Relaxed crystal structures

CePt2Al2 (P4/nmm), relaxed in r2SCAN:
{"group": "P4/nmm", "origin": 2, "cell": {"a": 4.296, "c": 10.309}, "sites": [["Ce", "2c", 0.25, 0.25, 0.251], ["Pt", "2a", 0.75, 0.25, 0], ["Pt", "2c", 0.25, 0.25, 0.6332], ["Al", "2b", 0.75, 0.25, 0.5], ["Al", "2c", 0.25, 0.25, 0.874]]}

CePt2Al2 (P4/nmm), relaxed in PBE:
{"group": "P4/nmm", "origin": 2, "cell": {"a": 4.287, "c": 10.398}, "sites": [["Ce", "2c", 0.25, 0.25, 0.2515], ["Pt", "2a", 0.75, 0.25, 0], ["Pt", "2c", 0.25, 0.25, 0.6341], ["Al", "2b", 0.75, 0.25, 0.5], ["Al", "2c", 0.25, 0.25, 0.8728]]}

Pt2BeAl2 (P-3m1), relaxed in r2SCAN:
{"group": "P-3m1", "cell": {"a": 4.038, "c": 5.209}, "sites": [["Be", "1a", 0, 0, 0], ["Pt", "2d", "1/3", "2/3", 0.1616], ["Al", "2d", "1/3", "2/3", 0.6471]]}

NiPt2Al2 (P4/m), relaxed in r2SCAN:
{"group": "P4/m", "cell": {"a": 6.932, "c": 2.829}, "sites": [["Ni", "1a", 0, 0, 0], ["Ni", "1d", 0.5, 0.5, 0.5], ["Pt", "4j", 0.191, 0.3947, 0], ["Al", "4k", 0.2889, 0.1009, 0.5]]}

Rh2Al2Si (P-3m1), relaxed in r2SCAN:
{"group": "P-3m1", "cell": {"a": 4.06, "c": 5.175}, "sites": [["Si", "1a", 0, 0, 0], ["Rh", "2d", "1/3", "2/3", 0.1497], ["Al", "2d", "1/3", "2/3", 0.639]]}

TiRh2Al2 (P4/mmm), relaxed in r2SCAN:
{"group": "P4/mmm", "cell": {"a": 2.917, "c": 16.732}, "sites": [["Al", "1a", 0, 0, 0], ["Rh", "2h", 0.5, 0.5, 0.0903], ["Al", "2g", 0, 0, 0.1838], ["Rh", "2h", 0.5, 0.5, 0.2736], ["Ti", "2g", 0, 0, 0.3781], ["Al", "1d", 0.5, 0.5, 0.5]]}

Rh2BeAl2 (P4/nmm), relaxed in r2SCAN:
{"group": "P4/nmm", "origin": 2, "cell": {"a": 3.031, "c": 13.789}, "sites": [["Be", "2a", 0.75, 0.25, 0], ["Rh", "2c", 0.25, 0.25, 0.131], ["Al", "2c", 0.25, 0.25, 0.7717], ["Rh", "2c", 0.25, 0.25, 0.3454], ["Al", "2c", 0.25, 0.25, 0.5607]]}

RhPt2Al2 (I4/mmm), relaxed in r2SCAN:
{"group": "I4/mmm", "cell": {"a": 2.94, "c": 16.284}, "sites": [["Rh", "2a", 0, 0, 0], ["Al", "4e", 0, 0, 0.4056], ["Pt", "4e", 0, 0, 0.185]]}

RhPt2Al2 (P4/mmm), relaxed in r2SCAN:
{"group": "P4/mmm", "cell": {"a": 2.939, "c": 16.275}, "sites": [["Al", "1a", 0, 0, 0], ["Rh", "2h", 0.5, 0.5, 0.0922], ["Al", "2g", 0, 0, 0.1876], ["Pt", "2h", 0.5, 0.5, 0.2773], ["Pt", "2g", 0, 0, 0.4067], ["Al", "1d", 0.5, 0.5, 0.5]]}

Rh2PtAl2 (P4/mmm), relaxed in r2SCAN:
{"group": "P4/mmm", "cell": {"a": 2.926, "c": 16.039}, "sites": [["Rh", "1a", 0, 0, 0], ["Al", "2h", 0.5, 0.5, 0.0952], ["Rh", "2g", 0, 0, 0.1887], ["Al", "2h", 0.5, 0.5, 0.2864], ["Pt", "2g", 0, 0, 0.3803], ["Rh", "1d", 0.5, 0.5, 0.5]]}

VRh2Al2 (P4mm), relaxed in r2SCAN:
{"group": "P4mm", "cell": {"a": 2.99, "c": 14.995}, "sites": [["Rh", "1a", 0, 0, 0], ["Al", "1b", 0.5, 0.5, 0.0997], ["Rh", "1a", 0, 0, 0.1994], ["Al", "1b", 0.5, 0.5, 0.2983], ["Rh", "1a", 0, 0, 0.3971], ["Al", "1b", 0.5, 0.5, 0.4967], ["Rh", "1a", 0, 0, 0.5958], ["Al", "1b", 0.5, 0.5, 0.6938], ["V", "1a", 0, 0, 0.8032], ["V", "1b", 0.5, 0.5, 0.8944]]}

YPt2Al2 (P4/nmm), relaxed in r2SCAN:
{"group": "P4/nmm", "origin": 2, "cell": {"a": 4.132, "c": 10.643}, "sites": [["Y", "2c", 0.25, 0.25, 0.254], ["Pt", "2a", 0.75, 0.25, 0], ["Pt", "2c", 0.25, 0.25, 0.6378], ["Al", "2b", 0.75, 0.25, 0.5], ["Al", "2c", 0.25, 0.25, 0.8681]]}

LuPt2Al2 (P4/nmm), relaxed in r2SCAN:
{"group": "P4/nmm", "origin": 2, "cell": {"a": 4.077, "c": 10.673}, "sites": [["Lu", "2c", 0.25, 0.25, 0.2544], ["Pt", "2a", 0.75, 0.25, 0], ["Pt", "2c", 0.25, 0.25, 0.6401], ["Al", "2b", 0.75, 0.25, 0.5], ["Al", "2c", 0.25, 0.25, 0.867]]}

VRh2Al2 (P4mm), relaxed in r2SCAN:
{"group": "P4mm", "cell": {"a": 2.981, "c": 29.944}, "sites": [["Rh", "1a", 0, 0, 0], ["Al", "1b", 0.5, 0.5, 0.05], ["Rh", "1a", 0, 0, 0.1004], ["Al", "1b", 0.5, 0.5, 0.1498], ["Rh", "1a", 0, 0, 0.1997], ["Al", "1b", 0.5, 0.5, 0.2492], ["Rh", "1a", 0, 0, 0.2989], ["Al", "1b", 0.5, 0.5, 0.3485], ["Rh", "1a", 0, 0, 0.3981], ["Al", "1b", 0.5, 0.5, 0.4479], ["Rh", "1a", 0, 0, 0.4974], ["Al", "1b", 0.5, 0.5, 0.5473], ["Rh", "1a", 0, 0, 0.5967], ["Al", "1b", 0.5, 0.5, 0.6469], ["Rh", "1a", 0, 0, 0.6963], ["Al", "1b", 0.5, 0.5, 0.746], ["V", "1a", 0, 0, 0.8018], ["V", "1b", 0.5, 0.5, 0.8496], ["V", "1a", 0, 0, 0.8988], ["V", "1b", 0.5, 0.5, 0.9479]]}

VRh2Al2 (P4mm), relaxed in PBE:
{"group": "P4mm", "cell": {"a": 3.001, "c": 30.109}, "sites": [["Rh", "1a", 0, 0, 0], ["Al", "1b", 0.5, 0.5, 0.0504], ["Rh", "1a", 0, 0, 0.101], ["Al", "1b", 0.5, 0.5, 0.1505], ["Rh", "1a", 0, 0, 0.2005], ["Al", "1b", 0.5, 0.5, 0.2503], ["Rh", "1a", 0, 0, 0.3001], ["Al", "1b", 0.5, 0.5, 0.3499], ["Rh", "1a", 0, 0, 0.3997], ["Al", "1b", 0.5, 0.5, 0.4497], ["Rh", "1a", 0, 0, 0.4993], ["Al", "1b", 0.5, 0.5, 0.5495], ["Rh", "1a", 0, 0, 0.5989], ["Al", "1b", 0.5, 0.5, 0.6496], ["Rh", "1a", 0, 0, 0.6988], ["Al", "1b", 0.5, 0.5, 0.7492], ["V", "1a", 0, 0, 0.804], ["V", "1b", 0.5, 0.5, 0.8491], ["V", "1a", 0, 0, 0.8981], ["V", "1b", 0.5, 0.5, 0.9482]]}

YPt2Al2 (P4/nmm), relaxed in PBE:
{"group": "P4/nmm", "origin": 2, "cell": {"a": 4.162, "c": 10.676}, "sites": [["Y", "2c", 0.25, 0.25, 0.253], ["Pt", "2a", 0.75, 0.25, 0], ["Pt", "2c", 0.25, 0.25, 0.6373], ["Al", "2b", 0.75, 0.25, 0.5], ["Al", "2c", 0.25, 0.25, 0.8675]]}
